Relaxed structures from a DFT study of a free-standing (101) film of 8 cation layers cut from polar orthorhombic (Pca21) HfO2; polar axis c, with 1 × (O²⁻ added on the positive face and O²⁻ taken off on the negative face) per 36 Å² cell

They can include metastable forms, forms that only their symmetry keeps from distorting, and reference structures, such as a clean host or a free molecule. Many lattices were held, and may come from another functional. Learned potentials proposed many of the starting structures, and made any amorphous part.

A film (16 Hf and 32 O atoms), relaxed in r2SCAN+rVV10:
48
Lattice="5.0147 0 0 0 7.2581 0 0 0 27.9" pbc="T T F"
O 1.646 5.866 6.99
O 2.085 2.32 7.515
O 4.518 1.254 7.591
Hf 1.224 0.404 7.848
Hf 1.243 4.12 7.815
O 4.379 4.179 8.365
Hf 3.644 2.238 9.144
O 2.718 0.304 9.358
O 0.441 6.591 9.383
O 2.229 4.074 9.511
Hf 3.705 5.702 9.824
O 0.471 2.063 9.982
Hf 1.283 0.445 11.14
O 2.787 2.055 11.192
O 4.511 4.52 11.184
O 2.215 5.711 11.33
Hf 1.352 3.719 11.469
O 4.421 7.152 11.687
O 0.512 2.236 12.602
Hf 3.691 5.702 12.985
O 2.187 0.129 13.075
Hf 3.653 1.754 13.145
O 2.726 3.695 13.121
O 0.541 5.057 13.475
O 4.472 0.189 14.288
Hf 1.353 3.751 14.803
O 2.23 1.765 14.945
O 2.798 5.415 14.924
Hf 1.309 7.066 14.936
O 4.524 2.918 15.052
O 0.488 5.456 16.072
Hf 3.628 1.856 16.505
O 0.394 0.851 16.746
O 2.241 3.55 16.787
Hf 3.684 5.174 16.81
O 2.758 7.102 16.76
O 4.558 3.428 17.75
Hf 1.287 7.215 18.226
O 2.755 1.628 18.543
O 4.641 6.063 18.606
O 2.193 5.325 18.725
Hf 1.3 3.348 18.769
O 0.551 1.422 19.497
Hf 3.782 1.838 20.234
Hf 3.649 5.307 20.156
O 0.008 3.859 20.37
O 2.583 3.463 20.486
O 3.423 7.211 20.91
